Monoclinic Ba2BiPO2Te3 from first principles

Ba2BiPO2Te3 was modelled from Ba2Bi2O2Te3 (C2/m; itself a constructed crystal) by replacing 50% of the Bi by Sc in an ordered pattern, then replacing Sc by P.

Method
We optimised the atoms and lattice with plane-wave r2SCAN in VASP, keeping the symmetry. We then ran the hybrid HSE06 (VASP) on the result. For comparison we relaxed it with PBEsol (VASP).

Computing times, on virtual CPUs of a shared Intel Xeon server
Method | k-points | One run
r2SCAN (VASP) | 7×7×7 | 3.7 min on 12 CPUs
PBEsol (VASP) | 7×7×7 | 2.4 min on 8 CPUs
HSE06 (VASP) | 4×4×4 | 14 min on 16 CPUs
One run is the wall time to compute the 9-atom cell from scratch, at fixed geometry with those k-points, plus any analysis of its bands, orbitals and charges, which differs between methods.

A machine-learned potential finds that this structure, once disturbed, distorts and gains at least 5 meV per atom. Spin-orbit coupling is left out of the properties listed below, though the crystal holds Bi and Te. The formation energy's elemental references include orthorhombic P.

Structure
data_Ba2BiPO2Te3
_symmetry_space_group_name_H-M 'Cm'
_symmetry_Int_Tables_number 8
_cell_length_a 14.478
_cell_length_b 4.298
_cell_length_c 10.05
_cell_angle_alpha 90
_cell_angle_beta 122.91
_cell_angle_gamma 90
loop_
_atom_site_label
_atom_site_fract_x
_atom_site_fract_y
_atom_site_fract_z
O1 0.6877 0 0.3318
O2 0.3128 0 0.6435
Te1 0.0105 0 0.0072
Te2 0.6327 0 0.7132
Te3 0.3388 0 0.2504
Ba1 0.899 0 0.6049
Ba2 0.1075 0 0.4072
P1 0.6902 0 0.1785
Bi1 0.3207 0 0.8632

Properties
Method | Band gap (eV) | Formation energy (eV/atom) | Volume per atom (Å³) | Harmonic-mean electron mass (m_e)
r2SCAN | 1.00 | −1.527 | 29.16 | n/a
HSE06 | 1.26 | n/a | n/a | n/a
PBEsol | 0.82 | −1.401 | 27.36 | 0.238

In r2SCAN the gap is indirect; the valence edge is mainly Te p. The machine-learned potential MACE-MPA-0 disagrees on the volume per atom, giving 31.28 Å³.

Stability
At 0 K, the machine-learned potential MACE-MPA-0 finds it unstable against strain.